Relaxed crystal structures

AgAlO2 (P63/mmc), relaxed in PBE:
{"group": "P6_3/mmc", "cell": {"a": 2.917, "c": 12.353}, "sites": [["Ag", "2c", "1/3", "2/3", 0.25], ["Al", "2a", 0, 0, 0], ["O", "4f", "1/3", "2/3", 0.0777]]}

AgScO2 (P63/mmc), relaxed in PBE:
{"group": "P6_3/mmc", "cell": {"a": 3.236, "c": 12.453}, "sites": [["Ag", "2c", "1/3", "2/3", 0.25], ["Sc", "2a", 0, 0, 0], ["O", "4f", "1/3", "2/3", 0.0822]]}

CsNdO2 (P63/mmc), relaxed in PBE:
{"group": "P6_3/mmc", "cell": {"a": 3.706, "c": 13.881}, "sites": [["Cs", "2c", "1/3", "2/3", 0.25], ["Nd", "2a", 0, 0, 0], ["O", "4f", "1/3", "2/3", 0.5854]]}

CaZrO2 (P63/mmc), relaxed in PBE:
{"group": "P6_3/mmc", "cell": {"a": 3.22, "c": 11.359}, "sites": [["Zr", "2c", "1/3", "2/3", 0.25], ["Ca", "2a", 0, 0, 0], ["O", "4f", "1/3", "2/3", 0.6258]]}

BaO (P63/mmc), relaxed in PBE:
{"group": "P6_3/mmc", "cell": {"a": 3.873, "c": 13.114}, "sites": [["Ba", "2c", "1/3", "2/3", 0.25], ["Ba", "2a", 0, 0, 0], ["O", "4f", "1/3", "2/3", 0.6236]]}

TlYO2 (P63/mmc), relaxed in PBE:
{"group": "P6_3/mmc", "cell": {"a": 3.5, "c": 13.004}, "sites": [["Tl", "2c", "1/3", "2/3", 0.25], ["Y", "2a", 0, 0, 0], ["O", "4f", "1/3", "2/3", 0.5858]]}

RbLaO2 (P63/mmc), relaxed in PBE:
{"group": "P6_3/mmc", "cell": {"a": 3.753, "c": 13.228}, "sites": [["Rb", "2c", "1/3", "2/3", 0.25], ["La", "2a", 0, 0, 0], ["O", "4f", "1/3", "2/3", 0.5903]]}

CsLaO2 (P63/mmc), relaxed in PBE:
{"group": "P6_3/mmc", "cell": {"a": 3.787, "c": 13.858}, "sites": [["Cs", "2c", "1/3", "2/3", 0.25], ["La", "2a", 0, 0, 0], ["O", "4f", "1/3", "2/3", 0.585]]}
